Relaxed structures: Fm-3m ErSb(100) on Fd-3m Ge(110)

6 cells of ErSb(100) on 5 of Ge(110), with [01-3] along [1-11]; the film is strained by +3.4% and −2.5% in the plane and +0.2% along its normal. The learned potential PET-MAD placed the film on the substrate, for up to three pairs of terminations. DFT then relaxed up to 6 Å on each side of the interface, with the rest of the substrate held and the rest of the film rigid, and the same atoms of each slab alone.

The interface (24 Er, 110 Ge, 10 H and 24 Sb atoms), relaxed in r2SCAN+rVV10:
168
Lattice="-8.0016 5.658 0 -4.0008 -11.316 0 0 0 48" pbc="T T F"
H -3.99 -9.374 7.357
H -10.001 -6.18 7.353
H -6 -6.18 7.353
H -7.991 -3.716 7.357
H -3.99 -3.716 7.357
H -10.001 -0.522 7.353
H -6 -0.522 7.353
H -1.999 -0.522 7.353
H -7.991 1.942 7.357
H -3.99 1.942 7.357
Ge -7.998 -8.464 8.599
Ge -3.997 -8.464 8.599
Ge -5.997 -7.087 8.599
Ge -7.998 -2.806 8.599
Ge -3.997 -2.806 8.599
Ge -9.998 -1.429 8.599
Ge -5.997 -1.429 8.599
Ge -1.997 -1.429 8.599
Ge -7.998 2.852 8.599
Ge -5.997 4.229 8.599
Ge -3.997 -9.898 10.57
Ge -9.999 -5.657 10.57
Ge -5.998 -5.657 10.57
Ge -7.998 -4.24 10.57
Ge -3.997 -4.24 10.57
Ge -9.998 0.001 10.57
Ge -5.998 0.001 10.57
Ge -1.997 0.001 10.57
Ge -7.998 1.418 10.57
Ge -3.997 1.418 10.57
Ge -3.999 -8.487 12.572
Ge -10 -7.07 12.572
Ge -5.999 -7.07 12.572
Ge -8 -2.829 12.572
Ge -3.999 -2.829 12.572
Ge -9.999 -1.412 12.572
Ge -5.999 -1.412 12.572
Ge -1.998 -1.412 12.572
Ge -8 2.829 12.572
Ge -3.999 2.829 12.572
Ge -4.001 -9.902 14.573
Ge -10.002 -5.658 14.573
Ge -6.001 -5.658 14.573
Ge -2 -5.658 14.573
Ge -8.002 -4.243 14.573
Ge -4.001 -4.244 14.573
Ge -6.001 0 14.573
Ge -2 0 14.573
Ge -8.002 1.415 14.573
Ge -4.001 1.415 14.573
Ge -4.001 -8.487 16.573
Ge -6.001 -7.072 16.573
Ge -8.002 -2.829 16.573
Ge -4.001 -2.829 16.573
Ge -10.002 -1.414 16.573
Ge -6.001 -1.414 16.573
Ge -2 -1.414 16.573
Ge -8.002 2.829 16.573
Ge -4.001 2.829 16.573
Ge -6.001 4.244 16.573
Ge -4.001 -9.902 18.574
Ge -10.002 -5.658 18.574
Ge -6.001 -5.658 18.574
Ge -2 -5.658 18.574
Ge -8.002 -4.243 18.574
Ge -4.001 -4.244 18.574
Ge -6.001 0 18.574
Ge -2 0 18.574
Ge -8.002 1.415 18.574
Ge -4.001 1.415 18.574
Ge -4.001 -8.487 20.574
Ge -6.001 -7.072 20.574
Ge -8.002 -2.829 20.574
Ge -4.001 -2.829 20.574
Ge -10.002 -1.414 20.574
Ge -6.001 -1.414 20.574
Ge -2 -1.414 20.574
Ge -8.002 2.829 20.574
Ge -4.001 2.829 20.574
Ge -6.001 4.244 20.574
Ge -4.001 -9.902 22.575
Ge -10.002 -5.658 22.575
Ge -6.001 -5.658 22.575
Ge -2 -5.658 22.575
Ge -8.002 -4.243 22.575
Ge -4.001 -4.244 22.575
Ge -6.001 0 22.575
Ge -2 0 22.575
Ge -8.002 1.415 22.575
Ge -4.001 1.415 22.575
Ge -1.992 -1.439 24.548
Ge -8.006 -8.475 24.586
Ge -3.971 -8.498 24.611
Ge -5.981 -7.079 24.584
Ge -8.034 -2.826 24.55
Ge -4.029 -2.796 24.564
Ge -10.01 -1.39 24.555
Ge -6.039 -1.405 24.602
Ge -7.988 2.818 24.586
Ge -6.014 4.232 24.584
Ge -6.028 -5.605 26.536
Ge -2.011 -5.598 26.511
Ge -8.046 -4.241 26.532
Ge -1.977 -0.001 26.501
Ge -4.011 1.304 26.504
Ge -10.003 -5.709 26.623
Ge -4.004 -4.174 26.576
Ge -7.995 1.417 26.613
Ge -4 -9.914 26.658
Ge -6.031 -0.049 26.672
Ge -3.988 -8.188 28.457
Ge -3.834 2.665 28.515
Ge -6.088 -6.879 28.601
Ge -8.208 -2.962 28.557
Ge -6.136 -1.641 28.582
Ge -9.927 -1.178 28.57
Ge -8.155 2.927 28.598
Ge -5.912 4.037 28.632
Ge -3.804 -2.854 28.666
Ge -1.954 -1.056 28.678
Sb -3.402 1.235 30.936
Sb -7.169 -0.663 31.022
Sb -3.352 -8.46 31.146
Sb -9.393 -6.264 31.081
Er -2.399 -5.551 31.144
Er -0.49 0.1 31.104
Sb -5.307 -4.518 31.216
Sb -1.235 -2.829 31.238
Er -4.204 -1.748 31.178
Er -6.28 2.172 31.2
Er -6.267 -7.308 31.329
Er -8.17 -3.554 31.311
Er -3.349 -8.324 34.202
Er -9.361 -6.426 34.211
Sb -2.274 -5.535 34.22
Er -5.278 -4.534 34.212
Er -1.301 -2.681 34.242
Sb -4.265 -1.695 34.244
Er -7.256 -0.79 34.168
Sb -0.366 0.158 34.189
Er -3.332 1.144 34.181
Sb -6.306 2.059 34.234
Sb -6.351 -7.348 34.311
Sb -8.336 -3.598 34.285
Sb -3.321 -8.318 37.229
Sb -9.322 -6.432 37.229
Sb -5.321 -4.546 37.229
Sb -1.32 -2.66 37.229
Sb -7.321 -0.774 37.229
Sb -3.321 1.112 37.229
Er -6.321 -7.376 37.316
Er -2.32 -5.49 37.316
Er -8.321 -3.604 37.316
Er -4.32 -1.718 37.316
Er -0.319 0.168 37.316
Er -6.321 2.054 37.316
Er -3.325 -8.318 40.223
Er -9.326 -6.432 40.223
Er -5.325 -4.546 40.223
Er -1.324 -2.66 40.223
Er -7.325 -0.774 40.223
Er -3.325 1.112 40.223
Sb -6.322 -7.376 40.492
Sb -2.321 -5.49 40.492
Sb -8.323 -3.604 40.492
Sb -4.322 -1.718 40.492
Sb -0.321 0.168 40.492
Sb -6.322 2.054 40.492

The strained slab of Fm-3m ErSb(100) alone (24 Er and 24 Sb atoms), relaxed in r2SCAN+rVV10:
48
Lattice="-8.0016 5.658 0 -4.0008 -11.316 0 0 0 23.04" pbc="T T F"
Sb -3.326 -8.292 6.83
Sb -9.327 -6.406 6.83
Sb -5.326 -4.52 6.83
Sb -1.326 -2.634 6.83
Sb -7.327 -0.748 6.83
Sb -3.326 1.138 6.83
Er -6.328 -7.348 7.086
Er -2.327 -5.462 7.086
Er -8.328 -3.576 7.086
Er -4.327 -1.69 7.086
Er -0.326 0.196 7.086
Er -6.328 2.082 7.086
Er -3.327 -8.293 9.954
Er -9.328 -6.407 9.954
Er -5.327 -4.521 9.954
Er -1.326 -2.635 9.954
Er -7.327 -0.749 9.954
Er -3.327 1.137 9.954
Sb -6.328 -7.35 10.055
Sb -2.327 -5.464 10.055
Sb -8.328 -3.578 10.055
Sb -4.327 -1.692 10.055
Sb -0.326 0.194 10.055
Sb -6.327 2.08 10.055
Sb -3.328 -8.295 13.023
Sb -9.329 -6.409 13.023
Sb -5.329 -4.523 13.023
Sb -1.328 -2.637 13.023
Sb -7.329 -0.751 13.023
Sb -3.328 1.135 13.023
Er -6.328 -7.353 13.109
Er -2.328 -5.467 13.109
Er -8.329 -3.581 13.109
Er -4.328 -1.695 13.109
Er -0.327 0.191 13.109
Er -6.328 2.077 13.109
Er -3.332 -8.295 16.016
Er -9.334 -6.409 16.016
Er -5.333 -4.523 16.016
Er -1.332 -2.637 16.016
Er -7.333 -0.751 16.016
Er -3.332 1.135 16.016
Sb -6.33 -7.353 16.286
Sb -2.329 -5.467 16.286
Sb -8.33 -3.581 16.286
Sb -4.33 -1.695 16.286
Sb -0.329 0.191 16.286
Sb -6.33 2.077 16.286
